Relaxed structures from a DFT study of an ordered monolayer of the alcohol C4H10O (R-OH → RO* + ½ H2, R = butyl) on bare Co(0001)

They can include metastable forms, forms that only their symmetry keeps from distorting, and reference structures, such as a clean host or a free molecule. Many lattices were held, and may come from another functional. Learned potentials proposed many of the starting structures, and made any amorphous part.

A slab (8 C, 28 Co, 18 H and 2 O atoms, net moment 45.9 μB), relaxed in rev-vdW-DF2 with the first 14 atoms held:
56
Lattice="-8.6217 -2.1333 0 0 -4.2666 0 0 0 30" pbc="T T F"
Co -6.158 -4.978 1
Co -3.695 -4.978 1
Co -7.39 -2.844 1
Co -4.927 -2.844 1
Co -2.463 -2.844 1
Co 0 -2.844 1
Co -1.232 -0.711 1
Co -7.39 -5.689 3.001
Co -6.158 -3.556 3.001
Co -3.695 -3.555 3.001
Co -1.232 -3.555 3.001
Co -4.927 -1.422 3.001
Co -2.463 -1.422 3.001
Co 0 -1.422 3.001
Co -6.165 -4.973 5.024
Co -3.682 -4.967 5.033
Co -4.92 -2.859 5.004
Co -7.384 -2.837 5.034
Co -2.467 -2.84 5.043
Co -0.006 -2.847 5.036
Co -1.22 -0.716 5.042
Co -4.923 -1.463 6.905
Co -7.384 -5.675 6.994
Co -8.596 -3.551 6.995
Co -6.131 -3.553 6.989
Co -1.25 -3.556 6.988
Co -3.723 -3.548 7.04
Co -2.465 -1.414 6.995
O -7.296 -4.281 8.424
O -2.458 -4.294 8.421
H -5.824 -4.982 9.678
C -6.742 -4.369 9.746
C -2.118 -4.406 9.809
H -1.182 -0.727 9.863
H -6.443 -3.351 10.068
H -3.551 -1.714 10.143
H -1.9 -3.391 10.189
H -8.06 -5.951 10.325
C -7.704 -4.991 10.739
C -3.19 -0.803 10.663
H -4.056 -4.392 10.767
H -8.59 -4.342 10.853
H -1.762 -1.844 11.895
H -6.175 -1.64 11.939
C -2.618 -1.161 12.041
C -7.028 -5.222 12.091
H -2.199 -4.518 12.508
H -6.593 -4.271 12.455
H -4.109 -2.677 12.538
H -8.393 -2.491 12.82
C -3.612 -1.808 13.003
C -7.958 -5.802 13.155
H -4.396 -1.098 13.31
H -0.171 -2.982 13.376
H -3.107 -2.162 13.916
H -7.423 -5.989 14.099

A slab (8 C, 28 Co, 18 H and 2 O atoms, net moment 46 μB), relaxed in rev-vdW-DF2 with the first 14 atoms held:
56
Lattice="-8.6217 -2.1333 0 0 -4.2666 0 0 0 30" pbc="T T F"
Co -6.158 -4.978 1
Co -3.695 -4.978 1
Co -7.39 -2.844 1
Co -4.927 -2.844 1
Co -2.463 -2.844 1
Co 0 -2.844 1
Co -1.232 -0.711 1
Co -7.39 -5.689 3.001
Co -6.158 -3.556 3.001
Co -3.695 -3.555 3.001
Co -1.232 -3.555 3.001
Co -4.927 -1.422 3.001
Co -2.463 -1.422 3.001
Co 0 -1.422 3.001
Co -6.135 -4.981 5.02
Co -7.392 -2.848 4.999
Co -4.909 -2.832 5.04
Co -2.473 -2.846 5.043
Co -0.003 -2.837 5.023
Co -1.23 -0.706 5.038
Co -3.694 -4.975 5.058
Co -7.381 -5.703 6.914
Co -6.194 -3.531 6.922
Co -3.723 -3.58 7.025
Co -8.591 -3.541 6.998
Co -1.209 -3.547 6.985
Co -2.445 -1.43 6.993
Co -4.956 -1.407 7.051
O -1.15 -2.147 8.396
O -4.36 -4.609 8.609
H -6.132 -3.557 9.09
C -5.197 -3.954 9.574
C -0.818 -2.219 9.79
H -8.536 -4.987 9.887
H -4.649 -3.074 9.948
H -2.3 -3.732 10.148
H -0.555 -1.198 10.133
H -6.259 -5.663 10.36
C -1.962 -2.784 10.611
H -2.815 -2.082 10.556
C -5.595 -4.859 10.728
H -4.684 -5.35 11.119
H -7.209 -3.625 11.474
C -6.266 -4.063 11.85
H -0.719 -3.753 12.086
H -5.62 -3.208 12.11
C -1.545 -3.017 12.065
H -1.126 -2.082 12.486
H -3.122 -4.44 12.55
H -7.208 -5.73 12.909
C -2.688 -3.508 12.949
H -3.497 -2.761 13.002
C -6.542 -4.878 13.113
H -5.605 -5.281 13.534
H -7.017 -4.259 13.891
H -2.349 -3.708 13.978

A slab (8 C, 28 Co, 18 H and 2 O atoms, net moment 46 μB), relaxed in rev-vdW-DF2 with the first 14 atoms held:
56
Lattice="-8.6217 -2.1333 0 0 -4.2666 0 0 0 30" pbc="T T F"
Co -6.158 -4.978 1
Co -3.695 -4.978 1
Co -7.39 -2.844 1
Co -4.927 -2.844 1
Co -2.463 -2.844 1
Co 0 -2.844 1
Co -1.232 -0.711 1
Co -7.39 -5.689 3.001
Co -6.158 -3.556 3.001
Co -3.695 -3.555 3.001
Co -1.232 -3.555 3.001
Co -4.927 -1.422 3.001
Co -2.463 -1.422 3.001
Co 0 -1.422 3.001
Co -6.174 -4.972 5.024
Co -3.685 -4.967 5.02
Co -4.925 -2.858 5.009
Co -7.384 -2.843 5.04
Co -2.46 -2.841 5.039
Co -0.003 -2.845 5.045
Co -1.209 -0.708 5.051
Co -4.914 -1.428 6.898
Co -7.382 -5.701 6.994
Co -8.613 -3.592 7.028
Co -6.117 -3.586 7.006
Co -3.725 -3.544 7.024
Co -1.249 -3.518 7.023
Co -2.445 -1.385 6.963
O -2.57 -4.303 8.446
O -7.313 -2.82 8.407
H -3.727 -1.391 9.494
C -2.891 -4.956 9.689
C -6.95 -2.634 9.785
H -6.027 -2.019 9.806
H -8.377 -5.314 10.045
H -2.019 -1.304 9.981
H -6.705 -3.626 10.212
H -4.151 -3.407 10.476
C -8.049 -6.223 10.587
H -0.304 -0.492 10.638
C -3.278 -4 10.802
H -2.453 -3.292 10.994
H -4.377 -1.28 11.829
H -6.725 -5.169 11.937
C -7.58 -5.867 12.001
C -3.615 -4.785 12.073
H -0.473 -2.211 12.382
H -2.722 -1.086 12.396
H -7.194 -2.509 12.501
C -0.061 -3.116 12.86
H -0.893 -3.825 13.005
H -5.028 -3.374 12.954
C -4.117 -3.928 13.234
H -3.363 -3.188 13.547
H -8.309 -4.964 13.856
H -4.36 -4.551 14.109

A slab (4 C, 16 Co, 9 H and 1 O atoms, net moment 26.6 μB), relaxed in rev-vdW-DF2 with the first 8 atoms held:
30
Lattice="-4.9267 0 0 0 -4.2666 0 0 0 30" pbc="T T F"
Co -2.463 -2.844 1
Co 0 -2.844 1
Co -3.695 -0.711 1
Co -1.232 -0.711 1
Co -3.695 -3.555 3.001
Co -1.232 -3.555 3.001
Co -2.463 -1.422 3.001
Co 0 -1.422 3.001
Co -4.924 -2.836 5.032
Co -2.467 -2.838 5.034
Co -3.695 -0.709 5.048
Co -1.231 -0.728 5.012
Co -1.233 -3.596 6.917
Co -3.698 -3.545 6.985
Co -2.436 -1.417 7.024
Co -0.026 -1.414 7.029
O -3.69 -2.142 8.394
H -0.369 -3.682 9.775
C -3.634 -2.33 9.813
H -2.839 -3.068 10.02
H -0.794 -2.017 10.224
H -3.338 -1.365 10.274
C -0.035 -2.808 10.373
C -4.845 -3.19 11.85
H -1.652 -0.24 11.903
H -4.092 -3.991 11.954
H -1.987 -2.846 12.448
H -4.455 -2.328 12.424
C -1.237 -3.652 12.463
H -1.106 -3.968 13.51

A slab (4 C, 16 Co, 9 H and 1 O atoms, net moment 26.6 μB), relaxed in rev-vdW-DF2 with the first 8 atoms held:
30
Lattice="2.4633 4.2666 0 -4.9267 0 0 0 0 30" pbc="T T F"
Co -2.463 1.422 1
Co 0 1.422 1
Co -1.232 3.555 1
Co 1.232 3.555 1
Co -3.695 0.711 3.001
Co -1.232 0.711 3.001
Co -2.463 2.844 3.001
Co 0 2.844 3.001
Co -2.463 1.421 5.015
Co 0 1.413 5.032
Co -1.238 3.563 5.028
Co 1.239 3.561 5.029
Co -0.001 2.843 6.907
Co -3.673 0.726 7.016
Co -1.253 0.718 7.013
Co -2.458 2.824 6.996
O -2.466 4.251 8.375
H -0.674 2.955 9.751
C -2.513 4.053 9.792
H 1.724 3.212 9.987
H -2.957 0.383 10.242
H -0.479 0.697 10.253
C -1.137 3.757 10.363
C -1.22 3.332 11.831
H 0.701 2.307 11.948
H -1.827 2.411 11.903
H 0.758 4.011 12.448
H -1.769 4.1 12.405
C 0.142 3.097 12.476
H 0.041 2.793 13.529

A slab (4 C, 16 Co, 9 H and 1 O atoms, net moment 26.6 μB), relaxed in rev-vdW-DF2 with the first 8 atoms held:
30
Lattice="2.4633 4.2666 0 -4.9267 0 0 0 0 30" pbc="T T F"
Co -2.463 1.422 1
Co 0 1.422 1
Co -1.232 3.555 1
Co 1.232 3.555 1
Co -3.695 0.711 3.001
Co -1.232 0.711 3.001
Co -2.463 2.844 3.001
Co 0 2.844 3.001
Co -2.455 1.429 5.027
Co -0.007 1.427 5.029
Co -1.231 3.547 5.029
Co 1.233 3.556 5.014
Co -3.692 0.71 6.906
Co -1.235 0.693 7.004
Co -2.479 2.859 7.013
Co 0.022 2.852 7.011
O -1.235 2.127 8.379
C -1.247 2.03 9.808
H -0.693 1.113 10.09
H -2.297 1.905 10.131
H 0.409 3.366 10.063
H -1.179 4.15 10.16
C -0.617 3.245 10.464
C -0.589 3.107 11.988
H -1.329 0.124 12.349
H -0.069 2.169 12.257
H -1.621 3 12.368
H -2.892 0.961 12.473
C -2.371 0.013 12.688
H 0.106 4.144 13.781

A slab (4 C, 20 Co, 9 H and 1 O atoms, net moment 32.9 μB), relaxed in rev-vdW-DF2 with the first 10 atoms held:
34
Lattice="-6.1583 -2.1333 0 0 -4.2666 0 0 0 30" pbc="T T F"
Co -3.695 -4.978 1
Co -4.927 -2.844 1
Co -2.463 -2.844 1
Co 0 -2.844 1
Co -1.232 -0.711 1
Co -4.927 -5.689 3.001
Co -3.695 -3.555 3.001
Co -1.232 -3.555 3.001
Co -2.463 -1.422 3.001
Co 0 -1.422 3.001
Co -4.91 -2.85 5.016
Co -0.008 -2.849 5.01
Co -1.23 -0.705 5.046
Co -3.692 -4.967 5.052
Co -2.464 -2.838 5.061
Co -4.952 -5.715 6.941
Co -6.128 -3.585 6.939
Co -1.199 -3.544 7.03
Co -2.464 -1.394 7.008
Co -3.727 -3.539 7.064
O -2.423 -4.256 8.421
C -2.136 -4.445 9.823
H -3.584 -1.748 9.929
H -1.203 -0.771 9.877
H -4.931 -3.901 9.995
H -1.94 -3.451 10.263
C -3.262 -5.16 10.555
C -4.462 -4.289 10.921
H -5.882 -5.921 11.237
H -4.106 -3.412 11.487
H -2.831 -1.321 11.482
C -5.498 -5.034 11.763
H -0.198 -2.256 12.011
H -5.057 -5.378 12.715

A slab (4 C, 20 Co, 9 H and 1 O atoms, net moment 32.9 μB), relaxed in rev-vdW-DF2 with the first 10 atoms held:
34
Lattice="-6.1583 -2.1333 0 0 -4.2666 0 0 0 30" pbc="T T F"
Co -3.695 -4.978 1
Co -4.927 -2.844 1
Co -2.463 -2.844 1
Co 0 -2.844 1
Co -1.232 -0.711 1
Co -4.927 -5.689 3.001
Co -3.695 -3.555 3.001
Co -1.232 -3.555 3.001
Co -2.463 -1.422 3.001
Co 0 -1.422 3.001
Co -6.145 -4.984 5.011
Co -2.465 -2.842 5.046
Co -1.24 -0.718 5.008
Co -3.696 -4.97 5.063
Co -4.922 -2.838 5.052
Co -1.203 -3.585 6.933
Co -0.028 -1.449 6.934
Co -4.954 -5.669 7.041
Co -3.689 -3.535 7.024
Co -2.433 -1.417 7.012
O -3.685 -2.092 8.417
H -0.111 -0.216 9.543
C -3.411 -1.811 9.803
H -3.33 -4.979 9.895
H -2.422 -2.243 10.041
H -5.912 -5.059 10.28
C -5.902 -6.147 10.478
H -4.441 -3.45 10.767
C -4.472 -2.346 10.754
H -1.718 -4.019 11.425
C -0.688 -4.348 11.633
H -4.166 -2.018 11.769
H -0.717 -1.167 11.823
H -0.361 -3.859 12.567

A slab (4 C, 20 Co, 9 H and 1 O atoms, net moment 33 μB), relaxed in rev-vdW-DF2 with the first 10 atoms held:
34
Lattice="-6.1583 -2.1333 0 0 -4.2666 0 0 0 30" pbc="T T F"
Co -3.695 -4.978 1
Co -4.927 -2.844 1
Co -2.463 -2.844 1
Co 0 -2.844 1
Co -1.232 -0.711 1
Co -4.927 -5.689 3.001
Co -3.695 -3.555 3.001
Co -1.232 -3.555 3.001
Co -2.463 -1.422 3.001
Co 0 -1.422 3.001
Co -6.145 -4.98 5.029
Co -3.691 -4.978 5.049
Co -4.918 -2.839 5.037
Co -2.467 -2.837 5.044
Co -1.243 -0.713 5.034
Co -1.203 -3.535 6.946
Co -0.028 -1.402 6.944
Co -4.966 -5.712 7.023
Co -3.694 -3.555 6.993
Co -2.421 -1.443 7.048
O -3.711 -4.974 8.381
H -5.365 -3.363 9.607
C -3.803 -4.815 9.807
H -5.941 -5.013 9.879
H -2.999 -4.122 10.121
C -5.171 -4.283 10.199
H -3.609 -1.534 10.274
H -0.742 -0.372 11.438
C -5.314 -3.978 11.69
H -1.33 -2.018 11.757
H -4.538 -3.251 11.997
C -0.543 -1.29 12.018
H -5.128 -4.893 12.282
H -0.645 -1.048 13.086
